Relaxed structures from a DFT study of Si(CH3)3(OC(CH3)(CHC(CH3)(O))) adsorbed on Ru(0001)

They can include metastable forms and reference structures, such as a clean host or a free molecule. Learned potentials proposed many of the starting structures, and made any amorphous part.

A slab (C8H16O2Ru100Si), relaxed in rev-vdW-DF2 with the first 50 atoms held:
127
Lattice="13.5531 0 0 -6.7765 11.7373 0 0 0 25" pbc="T T F"
Ru 0 1.565 6
Ru 2.711 1.565 6
Ru 5.421 1.565 6
Ru 8.132 1.565 6
Ru 10.842 1.565 6
Ru -1.355 3.912 6
Ru 1.355 3.912 6
Ru 4.066 3.912 6
Ru 6.777 3.912 6
Ru 9.487 3.912 6
Ru -2.711 6.26 6
Ru 0 6.26 6
Ru 2.711 6.26 6
Ru 5.421 6.26 6
Ru 8.132 6.26 6
Ru -4.066 8.607 6
Ru -1.355 8.607 6
Ru 1.355 8.607 6
Ru 4.066 8.607 6
Ru 6.776 8.607 6
Ru -5.421 10.955 6
Ru -2.711 10.955 6
Ru 0 10.955 6
Ru 2.711 10.955 6
Ru 5.421 10.955 6
Ru 1.355 0.782 8.138
Ru 4.066 0.782 8.138
Ru 6.777 0.782 8.138
Ru 9.487 0.782 8.138
Ru 12.198 0.782 8.138
Ru 0 3.13 8.138
Ru 2.711 3.13 8.138
Ru 5.421 3.13 8.138
Ru 8.132 3.13 8.138
Ru 10.843 3.13 8.138
Ru -1.355 5.477 8.138
Ru 1.355 5.477 8.138
Ru 4.066 5.477 8.138
Ru 6.777 5.477 8.138
Ru 9.487 5.477 8.138
Ru -2.711 7.825 8.138
Ru 0 7.825 8.138
Ru 2.711 7.825 8.138
Ru 5.421 7.825 8.138
Ru 8.132 7.825 8.138
Ru -4.066 10.172 8.138
Ru -1.355 10.172 8.138
Ru 1.355 10.172 8.138
Ru 4.066 10.172 8.138
Ru 6.777 10.172 8.138
Ru 1.342 8.617 10.248
Ru 4.063 8.611 10.246
Ru -0.003 1.565 10.281
Ru 2.704 1.566 10.282
Ru 5.418 1.568 10.275
Ru 8.131 1.567 10.276
Ru 10.84 1.565 10.27
Ru -1.357 3.915 10.273
Ru 1.356 3.916 10.281
Ru 4.062 3.914 10.293
Ru 6.774 3.909 10.273
Ru 9.49 3.914 10.274
Ru 5.423 6.25 10.262
Ru -2.71 6.259 10.27
Ru -0.001 6.263 10.273
Ru 2.705 6.266 10.283
Ru 8.135 6.26 10.276
Ru -4.064 8.609 10.279
Ru -1.363 8.605 10.278
Ru 6.787 8.617 10.28
Ru -5.431 10.954 10.297
Ru -2.718 10.955 10.278
Ru -0.011 10.962 10.281
Ru 2.697 10.956 10.254
Ru 5.413 10.957 10.281
Ru 1.36 0.79 12.347
Ru 4.062 0.782 12.343
Ru 6.774 0.789 12.341
Ru 9.471 0.799 12.329
Ru 12.201 0.824 12.333
Ru 0.002 3.136 12.345
Ru 2.704 3.126 12.344
Ru 5.428 3.12 12.343
Ru 8.141 3.12 12.342
Ru 10.846 3.13 12.341
Ru 6.818 5.429 12.321
Ru -1.349 5.477 12.344
Ru 1.327 5.465 12.338
Ru 9.499 5.462 12.336
Ru 5.437 7.743 12.311
Ru -2.691 7.822 12.339
Ru -0.012 7.825 12.335
Ru 8.164 7.806 12.349
Ru -4.047 10.183 12.341
Ru -1.363 10.17 12.341
Ru 1.31 10.197 12.323
Ru 4.103 5.496 12.388
Ru 2.704 7.839 12.365
Ru 4.063 10.192 12.387
Ru 6.761 10.165 12.386
O 4.608 6.945 14.122
C 3.446 7.637 14.412
H 8.601 8.191 14.537
C 3.47 9.09 14.477
O 5.909 9.627 14.5
C 4.545 10.072 14.455
H 11.833 0.381 14.946
H 2.538 9.502 14.88
H 2.358 5.876 15.02
H 7.355 6.956 15.017
H 3.325 11.734 15.12
C 4.341 11.337 15.262
C 2.521 6.911 15.363
H 1.547 7.414 15.432
C 7.931 7.831 15.358
H -5.205 11.098 15.631
Si 6.793 9.199 15.913
H 8.615 7.5 16.156
H 4.493 11.156 16.343
H 2.971 6.869 16.372
C -5.811 10.707 16.465
H 5.138 7.613 16.834
H -6.474 11.515 16.807
C 5.603 8.542 17.195
H -5.127 10.455 17.29
H 4.808 9.247 17.474
H 6.166 8.299 18.111

A slab (C8H16O2Ru100Si), relaxed in rev-vdW-DF2 with the first 50 atoms held:
127
Lattice="13.5531 0 0 -6.7765 11.7373 0 0 0 25" pbc="T T F"
Ru 0 1.565 6
Ru 2.711 1.565 6
Ru 5.421 1.565 6
Ru 8.132 1.565 6
Ru 10.842 1.565 6
Ru -1.355 3.912 6
Ru 1.355 3.912 6
Ru 4.066 3.912 6
Ru 6.777 3.912 6
Ru 9.487 3.912 6
Ru -2.711 6.26 6
Ru 0 6.26 6
Ru 2.711 6.26 6
Ru 5.421 6.26 6
Ru 8.132 6.26 6
Ru -4.066 8.607 6
Ru -1.355 8.607 6
Ru 1.355 8.607 6
Ru 4.066 8.607 6
Ru 6.776 8.607 6
Ru -5.421 10.955 6
Ru -2.711 10.955 6
Ru 0 10.955 6
Ru 2.711 10.955 6
Ru 5.421 10.955 6
Ru 1.355 0.782 8.138
Ru 4.066 0.782 8.138
Ru 6.777 0.782 8.138
Ru 9.487 0.782 8.138
Ru 12.198 0.782 8.138
Ru 0 3.13 8.138
Ru 2.711 3.13 8.138
Ru 5.421 3.13 8.138
Ru 8.132 3.13 8.138
Ru 10.843 3.13 8.138
Ru -1.355 5.477 8.138
Ru 1.355 5.477 8.138
Ru 4.066 5.477 8.138
Ru 6.777 5.477 8.138
Ru 9.487 5.477 8.138
Ru -2.711 7.825 8.138
Ru 0 7.825 8.138
Ru 2.711 7.825 8.138
Ru 5.421 7.825 8.138
Ru 8.132 7.825 8.138
Ru -4.066 10.172 8.138
Ru -1.355 10.172 8.138
Ru 1.355 10.172 8.138
Ru 4.066 10.172 8.138
Ru 6.777 10.172 8.138
Ru -0.005 6.261 10.246
Ru -1.37 8.614 10.248
Ru -0.004 1.573 10.296
Ru 2.71 1.563 10.278
Ru 5.423 1.565 10.27
Ru 8.129 1.565 10.272
Ru 10.841 1.567 10.281
Ru -1.361 3.919 10.281
Ru 1.352 3.898 10.28
Ru 4.068 3.909 10.276
Ru 6.776 3.909 10.274
Ru 9.486 3.915 10.27
Ru -2.719 6.27 10.254
Ru 2.72 6.263 10.262
Ru 5.423 6.264 10.273
Ru 8.129 6.259 10.276
Ru -4.078 8.613 10.281
Ru 1.347 8.609 10.283
Ru 4.062 8.61 10.294
Ru 6.772 8.608 10.275
Ru -5.425 10.961 10.278
Ru -2.713 10.963 10.278
Ru -0.003 10.954 10.273
Ru 2.708 10.952 10.281
Ru 5.417 10.96 10.282
Ru 1.356 0.761 12.341
Ru 4.078 0.767 12.339
Ru 6.78 0.776 12.344
Ru 9.482 0.778 12.345
Ru 12.193 0.774 12.346
Ru 2.743 3.111 12.349
Ru 5.441 3.127 12.337
Ru 8.133 3.126 12.341
Ru 10.808 3.106 12.333
Ru 1.434 5.504 12.311
Ru 4.128 5.465 12.321
Ru 6.79 5.474 12.342
Ru 9.464 5.484 12.329
Ru 5.433 7.824 12.343
Ru 8.125 7.824 12.341
Ru -2.755 7.852 12.323
Ru -4.068 10.18 12.341
Ru -1.361 10.182 12.335
Ru 1.352 10.203 12.339
Ru 4.066 10.18 12.345
Ru 6.775 10.175 12.343
Ru -0.001 3.147 12.385
Ru -1.374 5.47 12.388
Ru -0.016 7.823 12.366
Ru 2.714 7.783 12.388
O 1.705 6.613 14.123
C 0.524 7.272 14.412
H 2.633 2.538 14.537
O 0.033 4.142 14.498
C -1.033 5.101 14.455
C -0.722 6.522 14.478
H 11.001 3.633 14.934
H -1.546 7.122 14.88
H 3.067 4.232 15.033
H 1.503 9.092 15.03
H 10.469 5.324 15.116
C -2.233 4.642 15.257
C 2.599 3.291 15.363
C 0.689 8.432 15.369
H -0.234 9.024 15.441
H -0.012 1.283 15.596
Si 0.842 3.579 15.909
H 3.225 2.861 16.162
H -2.004 4.593 16.337
C 0.012 1.994 16.438
H 0.949 8.058 16.377
H -1.024 2.156 16.771
H 1.363 5.803 16.849
C 0.803 4.926 17.204
H 0.566 1.52 17.264
H -0.208 5.247 17.491
H 1.303 4.558 18.114

A slab (C8H16O2Ru100Si), relaxed in rev-vdW-DF2 with the first 50 atoms held:
127
Lattice="13.5531 0 0 -6.7765 11.7373 0 0 0 25" pbc="T T F"
Ru 0 1.565 6
Ru 2.711 1.565 6
Ru 5.421 1.565 6
Ru 8.132 1.565 6
Ru 10.842 1.565 6
Ru -1.355 3.912 6
Ru 1.355 3.912 6
Ru 4.066 3.912 6
Ru 6.777 3.912 6
Ru 9.487 3.912 6
Ru -2.711 6.26 6
Ru 0 6.26 6
Ru 2.711 6.26 6
Ru 5.421 6.26 6
Ru 8.132 6.26 6
Ru -4.066 8.607 6
Ru -1.355 8.607 6
Ru 1.355 8.607 6
Ru 4.066 8.607 6
Ru 6.776 8.607 6
Ru -5.421 10.955 6
Ru -2.711 10.955 6
Ru 0 10.955 6
Ru 2.711 10.955 6
Ru 5.421 10.955 6
Ru 1.355 0.782 8.138
Ru 4.066 0.782 8.138
Ru 6.777 0.782 8.138
Ru 9.487 0.782 8.138
Ru 12.198 0.782 8.138
Ru 0 3.13 8.138
Ru 2.711 3.13 8.138
Ru 5.421 3.13 8.138
Ru 8.132 3.13 8.138
Ru 10.843 3.13 8.138
Ru -1.355 5.477 8.138
Ru 1.355 5.477 8.138
Ru 4.066 5.477 8.138
Ru 6.777 5.477 8.138
Ru 9.487 5.477 8.138
Ru -2.711 7.825 8.138
Ru 0 7.825 8.138
Ru 2.711 7.825 8.138
Ru 5.421 7.825 8.138
Ru 8.132 7.825 8.138
Ru -4.066 10.172 8.138
Ru -1.355 10.172 8.138
Ru 1.355 10.172 8.138
Ru 4.066 10.172 8.138
Ru 6.777 10.172 8.138
Ru -5.428 10.947 10.244
Ru -0.003 1.566 10.264
Ru 2.716 1.566 10.261
Ru 5.427 1.573 10.282
Ru 8.133 1.565 10.274
Ru 10.84 1.567 10.277
Ru -1.361 3.92 10.279
Ru 1.362 3.916 10.278
Ru 4.059 3.916 10.292
Ru 6.775 3.91 10.277
Ru 9.485 3.913 10.272
Ru -2.712 6.261 10.277
Ru 0.003 6.26 10.278
Ru 2.71 6.261 10.276
Ru 5.419 6.262 10.281
Ru 8.133 6.256 10.287
Ru -4.065 8.613 10.27
Ru -1.355 8.606 10.269
Ru 1.356 8.608 10.276
Ru 4.064 8.611 10.273
Ru 6.768 8.617 10.284
Ru 5.423 10.949 10.281
Ru -2.707 10.954 10.262
Ru 0.006 10.953 10.274
Ru 2.712 10.954 10.277
Ru 4.127 0.767 12.339
Ru 6.782 0.778 12.34
Ru 9.49 0.782 12.342
Ru 12.165 0.8 12.327
Ru 5.443 3.13 12.336
Ru 8.131 3.126 12.342
Ru 10.843 3.126 12.341
Ru -0.044 3.161 12.32
Ru -1.36 5.488 12.343
Ru 1.347 5.494 12.341
Ru 4.072 5.501 12.342
Ru 6.78 5.476 12.338
Ru 9.493 5.475 12.343
Ru -2.697 7.821 12.336
Ru 0.002 7.822 12.343
Ru 2.709 7.826 12.347
Ru 5.405 7.814 12.34
Ru 8.125 7.783 12.331
Ru -1.327 10.153 12.336
Ru 1.361 10.173 12.343
Ru 4.056 10.171 12.342
Ru 1.347 0.854 12.354
Ru 2.697 3.133 12.393
Ru -4.063 10.16 12.357
Ru 6.793 10.153 12.416
C 2.443 0.071 14.247
O 7.498 10.093 14.343
C 1.593 1.254 14.41
C -4.739 10.401 14.442
H 3.519 0.262 14.473
O 2.38 2.469 14.522
H 4.021 5.167 14.996
H 13.33 0.345 15.103
H -0.239 2.135 15.132
H 5.134 3.774 15.12
C 0.38 1.241 15.306
H -4.133 8.511 15.289
H -2.905 9.802 15.438
C -3.982 9.586 15.467
C 4.313 4.308 15.627
H 1.042 4.854 15.892
Si 2.87 3.196 16.01
H 0.663 1.212 16.375
H -4.366 9.826 16.476
H 4.713 4.718 16.57
H 4.304 1.298 16.724
C 1.45 4.205 16.685
C 3.428 1.815 17.146
H 0.628 3.594 17.081
H 2.652 1.065 17.348
H 1.81 4.859 17.495
H 3.735 2.244 18.113

A slab (C8H16O2Ru100Si), relaxed in rev-vdW-DF2 with the first 50 atoms held:
127
Lattice="13.5531 0 0 -6.7765 11.7373 0 0 0 25" pbc="T T F"
Ru 0 1.565 6
Ru 2.711 1.565 6
Ru 5.421 1.565 6
Ru 8.132 1.565 6
Ru 10.842 1.565 6
Ru -1.355 3.912 6
Ru 1.355 3.912 6
Ru 4.066 3.912 6
Ru 6.777 3.912 6
Ru 9.487 3.912 6
Ru -2.711 6.26 6
Ru 0 6.26 6
Ru 2.711 6.26 6
Ru 5.421 6.26 6
Ru 8.132 6.26 6
Ru -4.066 8.607 6
Ru -1.355 8.607 6
Ru 1.355 8.607 6
Ru 4.066 8.607 6
Ru 6.776 8.607 6
Ru -5.421 10.955 6
Ru -2.711 10.955 6
Ru 0 10.955 6
Ru 2.711 10.955 6
Ru 5.421 10.955 6
Ru 1.355 0.782 8.138
Ru 4.066 0.782 8.138
Ru 6.777 0.782 8.138
Ru 9.487 0.782 8.138
Ru 12.198 0.782 8.138
Ru 0 3.13 8.138
Ru 2.711 3.13 8.138
Ru 5.421 3.13 8.138
Ru 8.132 3.13 8.138
Ru 10.843 3.13 8.138
Ru -1.355 5.477 8.138
Ru 1.355 5.477 8.138
Ru 4.066 5.477 8.138
Ru 6.777 5.477 8.138
Ru 9.487 5.477 8.138
Ru -2.711 7.825 8.138
Ru 0 7.825 8.138
Ru 2.711 7.825 8.138
Ru 5.421 7.825 8.138
Ru 8.132 7.825 8.138
Ru -4.066 10.172 8.138
Ru -1.355 10.172 8.138
Ru 1.355 10.172 8.138
Ru 4.066 10.172 8.138
Ru 6.777 10.172 8.138
Ru -0.003 1.565 10.274
Ru 2.707 1.568 10.281
Ru 5.422 1.564 10.286
Ru 8.129 1.563 10.274
Ru 10.843 1.565 10.271
Ru -1.356 3.912 10.27
Ru 1.351 3.915 10.279
Ru 4.064 3.92 10.283
Ru 6.773 3.918 10.279
Ru 9.492 3.918 10.277
Ru -2.714 6.265 10.274
Ru 0.003 6.263 10.274
Ru 2.712 6.26 10.271
Ru 5.418 6.263 10.271
Ru 8.125 6.259 10.27
Ru -4.068 8.615 10.269
Ru -1.353 8.61 10.274
Ru 1.353 8.616 10.274
Ru 4.069 8.608 10.271
Ru 6.77 8.609 10.271
Ru -5.429 10.957 10.27
Ru -2.706 10.959 10.282
Ru -0.005 10.959 10.281
Ru 2.7 10.96 10.273
Ru 5.421 10.954 10.272
Ru 1.314 0.784 12.329
Ru 9.531 0.763 12.328
Ru 12.195 0.779 12.341
Ru -0.01 3.128 12.335
Ru 10.862 3.131 12.331
Ru 2.673 3.155 12.343
Ru 8.179 3.156 12.329
Ru -1.354 5.475 12.336
Ru 1.352 5.49 12.333
Ru 4.06 5.514 12.333
Ru 6.779 5.509 12.331
Ru 9.491 5.497 12.331
Ru -2.731 7.79 12.324
Ru 0.026 7.795 12.334
Ru 2.71 7.828 12.34
Ru 5.421 7.827 12.342
Ru 8.13 7.82 12.338
Ru -4.12 10.149 12.32
Ru 1.4 10.15 12.336
Ru 4.061 10.173 12.338
Ru 6.771 10.17 12.341
Ru 4.025 0.757 12.351
Ru 5.412 3.161 12.36
Ru -1.352 10.126 12.44
Ru 6.828 0.84 12.482
H -1.596 9.221 14.043
O 4.118 0.458 14.392
C 6.752 1.839 14.469
O 5.659 2.745 14.501
H 8.331 3.369 14.548
C -1.535 11.502 14.484
C 6.525 0.431 14.607
H 2.745 3.839 14.589
C -1.619 10.072 14.892
H 0.564 11.575 15.031
H 8.824 1.733 15.102
C 7.989 2.447 15.082
H 2.601 2.17 15.268
H 5.173 5.615 15.416
H -2.592 9.863 15.356
C 2.953 3.19 15.471
H -0.779 9.757 15.526
Si 4.763 3.223 15.9
H 7.779 2.788 16.113
H 2.348 3.617 16.289
C 5.336 4.957 16.286
H 6.408 4.996 16.535
H 4.754 1.012 17.039
H 4.772 5.376 17.134
C 5.136 2.014 17.279
H 6.204 1.935 17.525
H 4.617 2.359 18.188
